Relaxed structures: amorphous SiO2/HfO2 with an oxide layer of 75% Zr and 25% Te

Each slab has the added oxide between SiO2 below and HfO2 above. Learned potentials melted, quenched and relaxed it. DFT then relaxed only its middle, for up to 12 steps.

A slab (Hf24O112Si24Te2Zr6), relaxed in r2SCAN:
168
Lattice="10.5 0 0 0 10.5 0 0 0 30" pbc="T T F"
O 3.78 10.468 5.446
O 1.109 0.936 5.524
O 9.047 0.356 5.735
O 6.567 9.819 5.704
O 8.426 7.992 5.863
Si 2.573 0.771 6.205
Si 8.095 9.594 6.236
Si 10.237 1.318 6.359
O 10.096 2.97 6.37
O 6.473 6.124 6.361
Si 5.128 10.182 6.37
O 3.135 2.263 6.544
O 8.878 5.301 6.608
Si 7.968 6.648 6.718
O 5.051 3.951 6.889
O 5.435 1.147 7.051
Si 4.541 2.48 7.34
Si 9.962 4.317 7.332
O 4.681 8.892 7.255
Si 5.628 5.337 7.512
O 0.673 5.413 7.611
O 2.347 10.496 7.641
O 8.275 9.634 7.849
O 10.433 0.871 7.914
O 2.32 7.533 8.03
O 4.578 6.407 8.12
O 7.896 7.128 8.287
Si 3.906 7.888 8.268
Si 0.96 6.769 8.505
O 10.276 7.886 8.493
Si 1.273 0.52 8.745
O 6.603 4.826 8.71
O 9.624 3.639 8.778
Si 8.754 8.41 8.801
O 4.354 2.448 8.946
O 1.896 1.813 9.482
O 4.055 8.55 9.75
O 0.813 10.039 9.944
Si 3.15 2.661 10.018
O 1.185 6.335 10.055
O 2.544 4.13 10.249
Si 6.84 4.482 10.253
O 8.35 8.843 10.281
Si 9.461 3.135 10.352
O 7.859 3.273 10.504
O 9.778 1.55 10.656
Si 2.296 5.564 10.945
O 3.753 6.264 10.919
O 5.48 4.014 10.967
O 7.387 5.818 10.985
Si 0.19 0.338 11.24
Si 4.155 7.809 11.193
O 3.752 2.174 11.457
O 10.197 3.977 11.537
O 5.716 7.809 11.635
Si 8.412 9.123 11.858
Si 5.007 2.994 12.114
O 1.393 0.812 12.157
Si 6.842 6.772 12.152
O 9.875 9.74 12.151
O 3.076 8.314 12.307
O 4.782 10.371 12.349
O 7.413 10.227 12.443
O 1.811 5.644 12.503
O 6.193 2.026 12.619
O 8.153 7.681 12.594
Si 6.096 0.459 13.002
Zr 2.918 10.467 13.067
O 4.501 3.877 13.344
Zr 0.198 4.663 13.386
O 6.254 5.943 13.38
Si 5.136 5.087 14.194
O 8.953 5.323 14.157
Zr 2.517 7.294 14.198
O 3.042 1.452 14.348
O 1.875 9.27 14.375
O 1.008 3.258 14.489
O 4.44 8.721 14.527
O 3.897 6.001 14.593
O 0.613 6.569 14.604
O 6.098 0.396 14.676
O 7.974 8.702 15.021
Zr 9.184 6.959 15.167
Si 1.99 2.236 15.33
Te 8.994 10.234 15.437
O 5.909 4.552 15.479
Te 5.314 9.573 15.875
O 1.087 1.015 15.986
O 10.28 8.955 16.04
O 2.819 3.085 16.448
O 2.645 7.639 16.416
Hf 1.751 9.646 16.364
O 3.736 10.36 16.654
O 8.338 6.491 16.967
O 8.229 0.081 17.086
O 8.26 3.594 17.058
Hf 6.794 4.89 17.138
O 5.369 6.349 18.151
Hf 3.424 7.074 18.209
Zr 3.47 3.23 18.311
O 5.488 3.929 18.348
O 1.843 9.253 18.36
O 2.278 1.56 18.597
O 10.194 1.713 18.649
O 2.808 5.187 18.56
O 4.798 1.497 18.668
O 10.354 5.216 18.687
O 4.534 8.77 18.75
Hf 9.137 3.465 18.794
O 9.664 8.745 18.872
Hf 8.828 0.204 19.042
Zr 8.943 6.807 19.025
Hf 3.457 10.497 19.059
O 7.729 4.969 19.299
O 7.833 2.084 19.571
O 7.08 10.208 19.82
O 2.099 7.162 19.882
Hf 5.84 5.298 20.014
O 7.295 7.289 20.019
Hf 6.019 1.67 20.209
Hf 1.042 1.767 20.23
O 2.242 3.444 20.205
Hf 1.251 5.234 20.154
Hf 0.847 8.782 20.169
Hf 5.878 8.631 20.265
O 2.092 10.431 20.581
O 10.055 0.038 20.685
O 5.108 3.478 20.736
O 10.217 3.481 20.677
O 4.768 6.897 20.727
O 10.198 6.93 20.685
O 4.777 10.481 20.744
O 0.815 1.717 22.343
O 6.068 1.718 22.349
O 0.818 5.214 22.342
O 6.067 5.219 22.35
O 0.817 8.715 22.343
O 6.071 8.715 22.348
O 3.543 1.72 22.545
O 8.788 1.719 22.537
O 3.541 5.221 22.544
O 8.791 5.221 22.536
O 3.54 8.722 22.545
O 8.792 8.719 22.537
Hf 4.657 3.472 22.834
Hf 9.905 3.469 22.823
Hf 4.655 6.972 22.836
Hf 9.907 6.97 22.824
Hf 4.656 10.47 22.837
Hf 9.906 10.47 22.825
Hf 2.069 1.719 23.93
Hf 7.322 1.717 23.931
Hf 2.069 5.217 23.93
Hf 7.324 5.22 23.931
Hf 2.067 8.718 23.931
Hf 7.324 8.716 23.931
O 0.775 3.47 24.298
O 6.029 3.472 24.306
O 8.47 3.47 24.35
O 0.775 6.969 24.298
O 6.029 6.974 24.305
O 0.776 10.469 24.298
O 6.03 10.468 24.306
O 3.217 3.47 24.358
O 3.215 6.97 24.359
O 8.472 6.968 24.354
O 3.216 10.47 24.36
O 8.472 10.468 24.353

A slab (Hf24O112Si24Te2Zr6), relaxed in r2SCAN:
168
Lattice="10.5 0 0 0 10.5 0 0 0 30" pbc="T T F"
O 0.8 4.905 5.507
O 2.121 7.28 5.491
O 3.674 9.359 5.796
O 4.831 1.484 5.9
O 0.813 2.128 5.852
O 10.127 7.461 5.862
O 3.021 3.514 5.968
Si 0.868 6.426 6.075
O 6.137 9.443 6.131
Si 1.425 3.586 6.255
O 0.05 10.174 6.265
Si 4.831 10.38 6.375
Si 3.241 7.932 6.463
O 5.405 4.219 6.641
O 4.287 6.705 6.647
Si 4.372 2.923 6.656
Si 9.913 8.779 6.816
O 6.742 6.724 6.884
Si 0.687 0.964 7.002
O 8.355 8.876 7.045
Si 6.857 8.357 7.127
Si 5.452 5.758 7.254
O 2.126 0.716 7.745
O 1.055 6.288 7.693
O 1.073 3.748 7.831
O 2.691 8.242 7.98
O 4.603 10.493 7.967
O 10.264 1.556 8.226
O 4.023 2.496 8.199
O 0.096 8.623 8.278
Si 3.498 0.993 8.597
Si 1.317 7.613 8.583
O 6.269 8.581 8.613
O 5.309 5.519 8.861
Si 0.381 2.865 8.985
O 9.745 4.105 9.413
O 8.215 6.69 9.486
Si 7.314 8.072 9.834
O 3.203 4.164 10.108
O 1.455 7.067 10.094
O 3.468 0.669 10.172
Si 4.673 4.813 10.182
Si 8.918 5.304 10.192
O 1.214 2.567 10.308
O 8.129 9.457 10.276
O 5.567 3.503 10.454
O 7.55 1.711 10.604
O 3.925 8.592 10.851
O 7.831 4.451 11.018
O 6.427 7.666 11.091
O 1.523 9.802 11.054
Si 6.932 3.116 11.196
Si 2.222 3.501 11.219
Si 3.151 9.966 11.216
Si 7.862 0.246 11.286
O 4.53 5.974 11.327
O 9.854 6.078 11.279
Si 0.944 6.289 11.441
Si 4.914 7.523 11.627
O 1.512 4.845 11.814
O 9.198 0.466 12.218
Te 0.215 9.08 12.231
O 6.63 10.364 12.255
O 2.722 2.566 12.409
O 1.217 7.423 12.611
O 6.59 2.958 12.741
O 3.515 10.366 12.768
O 4.918 7.994 13.161
Zr 5.397 9.876 13.702
O 0.784 10.01 13.721
Zr 2.599 1.381 14.087
O 0.561 2.067 14.159
Si 6.282 2.474 14.242
Hf 9.348 0.775 14.284
O 4.996 1.437 14.269
O 1.699 5.504 14.488
O 8.536 9.52 14.649
O 7.665 1.743 14.705
O 2.852 3.135 15.12
O 5.936 3.828 15.065
O 9.457 4.446 15.114
Zr 0.815 3.675 15.287
O 10.367 7.42 15.624
O 5.486 9.405 15.605
Te 1.677 6.823 15.738
O 5.495 6.501 15.856
O 2.452 0.775 16.142
O 10.215 0.289 16.171
Si 5.773 4.942 16.212
Zr 9.105 5.736 16.456
Hf 9.189 9.076 16.494
O 7.954 7.439 16.606
O 0.897 5.478 16.902
Zr 6.079 8.13 16.895
O 0.961 2.708 17.05
O 7.257 4.932 17.01
Zr 3.214 2.653 17.064
O 4.418 4.559 17.053
O 4.688 1.542 17.694
O 7.791 9.913 17.713
Hf 0.924 0.534 17.766
O 10.227 8.698 18.273
O 9.441 5.33 18.48
O 5.903 6.662 18.646
O 5.412 9.154 18.601
O 2.466 9.509 18.648
O 2.67 4.042 18.713
O 2.55 6.616 18.732
O 9.736 0.805 18.886
O 2.313 1.508 18.937
Hf 4.095 0.201 19.024
O 5.903 4.118 18.999
Si 8.21 0.27 19.07
Hf 0.938 5.321 19.08
Hf 4.242 5.413 19.073
Hf 7.533 5.367 19.196
O 7.153 1.417 19.459
O 7.843 7.118 20.202
Hf 2.438 8.155 20.213
Hf 9.697 8.301 20.207
O 0.646 6.862 20.319
Hf 5.867 8.066 20.269
Hf 6.1 2.765 20.377
Hf 2.642 2.872 20.403
O 8.071 9.696 20.376
O 4.369 1.646 20.477
O 4.261 6.928 20.533
O 0.997 4.104 20.664
O 4.176 4.217 20.788
O 7.654 4.195 20.775
O 0.815 9.384 20.81
O 4.23 9.451 20.779
O 2.542 3.034 22.417
O 6.039 3.036 22.419
O 9.541 3.03 22.421
O 2.542 8.282 22.433
O 6.04 8.283 22.433
O 9.54 8.28 22.431
O 2.542 0.308 22.62
O 6.044 0.308 22.622
O 9.542 0.303 22.625
O 2.541 5.56 22.617
O 6.047 5.56 22.622
O 9.544 5.558 22.618
Hf 0.792 4.446 22.903
Hf 4.293 4.448 22.903
Hf 7.794 4.446 22.906
Hf 0.793 9.694 22.916
Hf 4.292 9.695 22.916
Hf 7.791 9.693 22.918
Hf 2.543 1.784 24.002
Hf 6.043 1.784 24.003
Hf 9.543 1.78 24.005
Hf 2.543 7.027 24.012
Hf 6.044 7.029 24.014
Hf 9.544 7.026 24.012
O 0.793 0.636 24.434
O 4.293 0.637 24.433
O 7.793 0.635 24.438
O 0.795 3.075 24.373
O 4.289 3.076 24.373
O 7.788 3.073 24.375
O 0.792 5.88 24.433
O 4.292 5.881 24.432
O 7.798 5.88 24.436
O 0.793 8.321 24.388
O 4.291 8.322 24.388
O 7.788 8.32 24.389

A slab (Hf24O112Si24Te2Zr6), relaxed in r2SCAN:
168
Lattice="10.5 0 0 0 10.5 0 0 0 29" pbc="T T F"
O 8.537 1.519 5.031
O 7.318 6.586 5.133
O 7.627 9.33 5.068
O 8.149 4.062 5.306
O 9.685 7.836 5.263
O 0.241 3.421 5.374
O 1.026 5.926 5.537
Si 9.214 2.897 5.69
O 5.529 4.662 5.678
Si 8.112 7.9 5.698
Si 7.677 0.293 5.762
O 2.837 4.144 5.925
Si 7.079 5.138 5.868
Si 0.442 7.311 6.116
O 6.146 0.677 6.196
Si 1.261 4.443 6.175
O 1.574 8.473 6.382
Si 4.309 4.074 6.604
O 4.557 2.524 6.916
O 8.451 0.153 7.18
O 9.367 2.627 7.288
O 7.882 7.853 7.319
Si 5.653 1.527 7.515
O 7.405 5.312 7.46
O 10.353 6.924 7.567
O 3.285 7.091 7.68
O 0.984 4.418 7.795
Si 2.449 8.462 7.766
Si 8.473 1.536 8.048
O 4.376 4.827 8.038
O 7.002 2.208 8.118
O 3.362 9.729 8.113
Si 7.291 6.694 8.308
O 5.745 7.101 8.456
Si 4.351 6.326 8.614
O 5.28 0.632 8.771
Si 10.47 7.733 9.033
O 1.437 8.406 9.036
O 9.422 8.935 9.261
Si 0.821 4.001 9.352
Si 4.082 10.336 9.442
O 8.869 0.974 9.549
O 0.977 2.376 9.483
O 8.028 6.36 9.646
O 9.839 4.338 9.943
O 3.792 6.5 10.079
O 3.18 0.962 10.159
Si 8.671 9.983 10.23
O 1.975 4.65 10.283
O 10.377 6.774 10.344
O 7.117 9.592 10.408
Si 9.175 5.688 10.57
O 4.597 9.316 10.586
Te 1.449 1.203 10.907
Si 3.008 5.571 11.128
O 6.143 7.237 11.241
Si 5.992 8.834 11.293
O 9.285 9.867 11.723
O 4.251 4.809 11.861
O 8.385 5.478 11.953
O 2.149 6.606 12.028
O 2.146 2.457 12.095
Zr 6.072 5.571 12.271
O 10.458 1.341 12.698
O 6.076 9.134 12.919
Si 9.43 0.178 13.135
Si 1.655 7.222 13.428
O 7.968 0.898 13.501
O 9.95 3.96 13.49
O 5.147 6.726 13.675
Zr 0.96 2.811 13.769
O 6.815 4.447 13.796
O 1.851 8.791 13.787
O 0.2 6.688 13.937
O 7.67 7.163 13.948
Si 6.27 7.936 14.045
Zr 8.933 5.471 14.199
O 9.937 9.863 14.405
O 2.571 6.395 14.531
Te 7.258 0.81 15.271
O 0.905 1.364 15.272
O 6.226 2.416 15.29
O 2.046 3.496 15.321
Si 6.428 4.054 15.342
O 5.695 8.239 15.513
Zr 1.227 9.791 15.508
Hf 4.254 6.708 15.63
O 5.074 4.77 15.887
O 7.749 4.68 16.036
O 10.109 5.148 15.95
O 8.724 1.539 16.069
Hf 1.108 6.409 16.083
O 0.224 8.207 16.303
Si 1.895 2.292 16.436
O 3.097 8.311 16.351
O 2.849 0.929 16.562
O 2.808 5.779 17.015
O 0.625 2.553 17.563
O 2.961 3.068 17.704
O 8.112 6.854 17.711
Hf 9.046 5.046 17.761
O 5.192 6.649 17.784
O 8.272 10.019 17.841
O 0.369 10.23 17.79
O 5.503 10.263 17.835
O 5.504 3.04 18.027
O 0.185 6.431 18.03
Zr 9.356 1.306 18.079
O 8.496 3.153 18.138
Hf 4.228 4.716 18.11
Hf 4.227 8.559 18.057
Zr 9.466 8.388 18.161
Hf 4.109 1.344 18.309
O 3.157 10.057 18.699
O 2.855 7.686 19.227
Hf 1.462 3.143 19.419
Hf 6.713 6.719 19.363
Hf 6.81 10.108 19.425
Hf 6.891 3.138 19.483
O 2.704 4.792 19.54
O 7.819 5.035 19.488
Hf 1.421 10.266 19.526
O 7.914 1.312 19.612
Hf 1.493 6.416 19.564
O 7.963 8.353 19.704
O 2.64 1.56 19.765
O 0.235 8.431 19.843
O 5.421 8.415 19.839
O 5.403 1.318 19.946
O 0.097 1.377 19.887
O 0.102 4.679 19.873
O 5.356 4.92 19.852
O 1.269 3.102 21.577
O 6.517 3.107 21.557
O 1.268 6.607 21.58
O 6.515 6.611 21.559
O 1.269 10.109 21.579
O 6.514 10.118 21.555
O 3.987 3.109 21.761
O 9.242 3.104 21.765
O 3.985 6.611 21.757
O 9.242 6.608 21.767
O 3.985 10.11 21.759
O 9.241 10.107 21.763
Hf 5.104 1.36 22.039
Hf 5.103 4.861 22.04
Hf 5.102 8.362 22.038
Hf 10.36 1.356 22.059
Hf 10.357 4.856 22.062
Hf 10.358 8.358 22.062
Hf 7.765 3.105 23.145
Hf 7.765 6.609 23.146
Hf 7.765 10.109 23.144
Hf 2.524 3.106 23.159
Hf 2.524 6.608 23.16
Hf 2.524 10.108 23.16
O 1.228 1.36 23.537
O 6.472 1.365 23.516
O 1.227 4.857 23.536
O 6.471 4.862 23.513
O 1.228 8.36 23.537
O 6.472 8.367 23.509
O 3.673 1.357 23.577
O 8.915 1.355 23.578
O 3.671 4.86 23.575
O 8.911 4.855 23.577
O 3.672 8.358 23.576
O 8.912 8.359 23.579

A slab (Hf24O112Si24Te2Zr6), relaxed in r2SCAN:
168
Lattice="10.5 0 0 0 10.5 0 0 0 29" pbc="T T F"
O 0.289 7.352 5.058
O 8.168 8.371 5.056
O 7.539 0.433 5.216
O 5.524 9.154 5.188
O 8.546 5.795 5.266
O 2.95 8.216 5.263
O 7.878 3.098 5.592
Si 9.219 7.242 5.591
Si 7.068 9.426 5.658
O 3.415 0.221 5.918
Si 4.06 9.236 5.917
O 9.895 1.526 5.985
O 10.325 4.081 5.963
Si 1.636 7.568 5.984
Si 8.265 1.59 6.093
O 1.94 2.366 6.111
Si 8.732 4.411 6.084
Si 0.412 2.685 6.528
O 2.099 6.208 6.757
Si 2.875 1.327 6.962
O 9.375 7.399 7.208
O 1.203 8.597 7.174
O 7.112 9.356 7.29
O 4.313 8.902 7.468
O 4.19 2.051 7.608
O 8.316 4.594 7.628
O 7.849 1.303 7.672
O 9.588 9.929 7.922
Si 10.303 8.498 7.972
O 1.874 0.763 8.152
O 0.317 2.795 8.157
O 5.764 4.244 8.157
O 3.12 4.274 8.182
Si 2.657 5.803 8.232
Si 8.041 10.284 8.257
Si 4.426 3.384 8.511
O 3.954 6.67 8.687
Si 7.229 4.371 8.789
Si 4.178 8.266 8.969
Si 0.942 1.679 9.162
O 1.46 5.91 9.285
O 10.441 8.014 9.515
O 7.504 3.083 9.75
O 7.254 5.645 9.784
O 10.357 0.798 9.939
O 5.511 8.64 9.889
O 7.909 10.34 9.862
O 2.972 8.718 9.965
O 4.499 3.073 10.071
Si 0.446 6.655 10.257
O 1.745 2.408 10.353
O 9.735 5.672 10.625
O 4.911 0.558 10.723
Si 9.113 0.409 10.874
Si 8.191 5.678 11.1
Si 5.504 9.616 11.202
Si 4.754 2.065 11.28
Si 7.559 2.9 11.366
O 8.618 1.732 11.675
O 1.132 7.059 11.683
Si 1.996 2.924 11.865
O 1.927 4.527 11.876
O 7.817 6.991 11.91
Zr 2.557 8.573 11.94
O 9.525 9.783 11.923
O 6.131 2.475 12.006
O 7.997 4.327 11.995
O 6.771 9.832 12.208
O 3.468 2.241 12.264
O 4.492 9.087 12.392
O 1.808 10.166 12.627
Hf 8.385 8.524 12.909
O 1.12 2.354 13.105
Zr 1.597 5.702 13.44
O 2.8 7.321 13.663
O 9.78 7.637 14.015
Zr 2.208 0.882 14.1
Zr 5.675 10.118 14.192
O 10.106 5.078 14.268
O 2.857 4.509 14.391
O 7.136 8.579 14.447
O 4.111 0.82 14.541
O 5.57 3.876 14.709
O 6.811 1.035 14.94
Te 9.825 3.239 15.17
Si 9.929 6.541 15.188
Si 4.192 4.48 15.301
O 2.076 9.559 15.421
O 1.014 6.688 15.634
O 4.908 8.75 15.626
O 0.837 1.229 15.686
Hf 3.126 7.697 15.753
O 4.308 5.99 15.952
O 8.495 6.36 15.981
O 8.218 3.519 16.13
Zr 6.146 2.524 16.156
Hf 6.985 7.88 16.334
O 0.413 3.919 16.483
O 4.081 3.458 16.599
O 8.433 9.053 16.809
Te 1.044 10.322 16.956
O 5.985 0.849 17.55
O 3.073 8.382 17.649
O 2.636 0.626 17.76
O 9.621 0.867 17.833
O 6.408 3.81 17.843
O 6.449 6.412 17.794
Hf 8.069 5.025 17.969
O 6.179 8.888 18.019
O 2.652 5.711 18.113
O 9.852 6.216 18.052
Hf 4.585 4.724 18.267
Hf 0.829 4.802 18.315
Hf 4.44 9.943 18.263
Zr 7.794 10.35 18.259
O 9.287 3.748 18.864
O 1.18 3.048 19.113
O 3.926 3.356 19.373
O 1.002 8.399 19.396
Hf 2.704 7.317 19.488
O 8.136 8.601 19.54
Hf 2.732 1.822 19.613
Hf 9.877 1.924 19.558
Hf 9.809 7.444 19.648
Hf 6.287 7.454 19.605
O 4.437 8.477 19.74
O 4.29 0.539 19.891
O 4.672 5.985 19.902
O 7.918 5.976 19.901
O 8.172 0.812 19.982
O 0.984 0.74 20.07
O 0.966 5.91 20.06
O 2.763 1.877 21.671
O 6.259 1.874 21.669
O 9.763 1.872 21.669
O 2.755 7.125 21.665
O 6.262 7.123 21.667
O 9.765 7.122 21.667
O 2.761 4.599 21.86
O 6.263 4.597 21.861
O 9.762 4.594 21.857
O 6.262 9.847 21.859
O 9.762 9.847 21.858
O 2.763 9.851 21.862
Hf 1.011 5.717 22.149
Hf 4.512 5.715 22.149
Hf 8.014 5.714 22.15
Hf 1.013 0.467 22.152
Hf 4.513 0.468 22.153
Hf 8.013 0.465 22.152
Hf 2.76 8.379 23.25
Hf 6.261 8.38 23.249
Hf 2.761 3.131 23.254
Hf 6.262 3.13 23.252
Hf 9.762 3.13 23.252
Hf 9.762 8.379 23.25
O 1.012 1.839 23.625
O 4.513 1.84 23.626
O 8.011 1.838 23.621
O 1.011 7.088 23.623
O 4.508 7.09 23.616
O 8.014 7.088 23.619
O 1.01 4.281 23.678
O 4.511 4.281 23.679
O 8.013 4.28 23.68
O 1.011 9.53 23.679
O 4.512 9.53 23.679
O 8.011 9.529 23.678

A slab (Hf24O112Si24Te2Zr6), relaxed in r2SCAN:
168
Lattice="10.5 0 0 0 10.5 0 0 0 30" pbc="T T F"
O 8.62 4.161 5.403
O 5.714 4.137 5.595
O 0.747 5.16 5.561
O 2.702 7.331 5.688
O 5.277 7.773 5.875
O 3.892 2.138 6.023
O 7.341 6.293 6.012
Si 7.195 4.681 6.073
Si 10.064 4.243 6.223
O 3.81 9.864 6.2
O 3.202 4.806 6.311
Si 2.022 5.938 6.278
Si 4.367 3.67 6.446
Si 3.845 8.242 6.443
O 0.061 2.708 6.572
Si 6.628 7.547 6.729
O 7.486 8.92 6.661
O 9.301 0.423 6.841
Si 3.911 0.792 6.981
Si 8.727 9.537 7.492
O 7.202 4.192 7.611
O 9.757 8.275 7.574
Si 9.943 1.676 7.696
O 9.688 4.899 7.674
O 1.394 6.51 7.66
O 2.667 0.768 7.992
O 5.21 1.019 7.977
O 4.679 3.568 8.035
O 3.847 7.892 8.047
O 6.277 7.185 8.296
Si 0.535 7.675 8.381
Si 8.517 4.153 8.531
O 8.979 2.593 8.648
O 1.433 8.998 8.625
O 0.371 0.977 8.827
O 8.257 10.079 8.943
Si 1.675 0.043 9.028
Si 5.148 2.332 8.963
Si 4.896 7.31 9.153
O 4.197 5.807 9.351
O 0.051 7.142 9.833
O 6.413 2.705 9.9
O 8.443 4.915 9.934
O 4.009 2.039 10.095
O 2.368 0.025 10.486
Si 8.35 10.048 10.571
O 4.494 7.717 10.687
Si 3.693 6.2 10.841
Si 3.547 0.928 11.143
O 9.873 9.71 11.067
O 8.042 0.954 11.239
O 2.11 6.248 11.178
Si 0.58 6.789 11.313
O 7.137 9.163 11.254
Si 8.724 4.8 11.53
O 4.812 0.016 11.652
Zr 7.167 2.547 11.736
O 4.391 5.18 11.834
O 9.974 5.749 11.934
O 9.057 3.277 11.957
O 7.203 4.85 12.173
O 2.85 1.76 12.358
O 0.622 7.976 12.407
Si 6.008 9.628 12.365
Si 0.026 9.474 12.558
O 5.544 8.247 13.089
O 1.266 10.351 13.154
O 5.884 2.749 13.421
Zr 5.444 4.733 13.373
O 6.541 0.099 13.596
O 9.321 9.68 13.603
Si 2.214 1.052 13.675
O 3.541 5.199 14.255
O 1.223 2.084 14.51
O 6.299 6.057 14.518
Si 5.874 7.603 14.547
O 3.504 0.678 14.569
Te 0.666 3.891 14.629
Zr 5.382 1.248 15.023
O 7.036 8.463 15.247
Hf 8.29 9.957 15.22
O 4.416 7.663 15.347
O 1.523 6.982 15.532
O 9.644 3.687 15.669
O 7.69 1.372 15.827
Te 3.05 5.949 15.864
O 1.779 4.352 16.08
O 4.801 2.877 16.165
O 9.759 9.28 16.384
O 5.548 10.433 16.508
Hf 8.601 2.681 17.127
Zr 0.926 8.355 17.067
Zr 4.783 8.731 17.168
O 2.774 8.858 17.159
O 6.166 7.268 17.42
O 10.054 1.505 17.57
Si 5.174 3.273 17.67
O 6.575 4.096 17.656
O 1.009 6.798 18.536
O 5.144 1.995 18.696
O 4.245 4.267 18.673
O 8.843 4.014 18.772
Hf 6.277 5.983 18.831
O 0.642 9.487 18.845
O 7.867 1.665 18.924
O 4.297 6.883 18.988
Hf 9.654 0.333 19.134
O 8.208 6.632 19.081
O 4.833 9.581 19.06
O 7.975 9.614 19.101
O 1.134 4.322 19.204
Hf 9.933 5.613 19.434
Hf 2.712 5.677 19.385
Hf 6.32 0.398 19.501
O 10.022 1.859 20.438
O 2.864 1.974 20.458
Hf 4.577 2.997 20.546
Hf 8.058 3.1 20.499
O 6.266 7.183 20.568
Hf 8.074 8.175 20.574
Zr 4.426 8.303 20.591
Hf 1.062 8.511 20.605
Hf 1.198 2.954 20.654
O 6.41 4.376 20.682
O 2.563 7.096 20.755
O 9.955 7.167 20.776
O 6.286 1.828 20.952
O 2.99 4.479 21.031
O 9.806 9.711 21.047
O 9.739 4.421 21.09
O 2.789 9.586 21.075
O 6.345 9.647 21.109
O 1.081 3.273 22.69
O 4.579 3.279 22.688
O 8.087 3.273 22.69
O 1.084 8.522 22.698
O 4.583 8.527 22.695
O 8.092 8.522 22.699
O 8.084 0.549 22.892
O 1.079 0.55 22.893
O 4.581 0.552 22.887
O 1.082 5.801 22.891
O 4.583 5.805 22.883
O 8.084 5.802 22.887
Hf 2.833 4.69 23.171
Hf 6.332 4.691 23.171
Hf 9.833 4.688 23.176
Hf 2.83 9.939 23.18
Hf 6.331 9.94 23.18
Hf 9.833 9.937 23.184
Hf 1.08 2.028 24.278
Hf 4.58 2.028 24.272
Hf 8.082 2.026 24.276
Hf 1.083 7.274 24.282
Hf 4.585 7.275 24.277
Hf 8.086 7.272 24.281
O 2.83 3.323 24.646
O 6.329 3.322 24.642
O 2.831 0.882 24.702
O 6.329 0.882 24.7
O 9.83 0.88 24.706
O 9.831 3.321 24.651
O 2.837 6.128 24.699
O 6.333 6.128 24.698
O 9.832 6.127 24.703
O 2.832 8.571 24.654
O 6.334 8.57 24.651
O 9.836 8.569 24.66
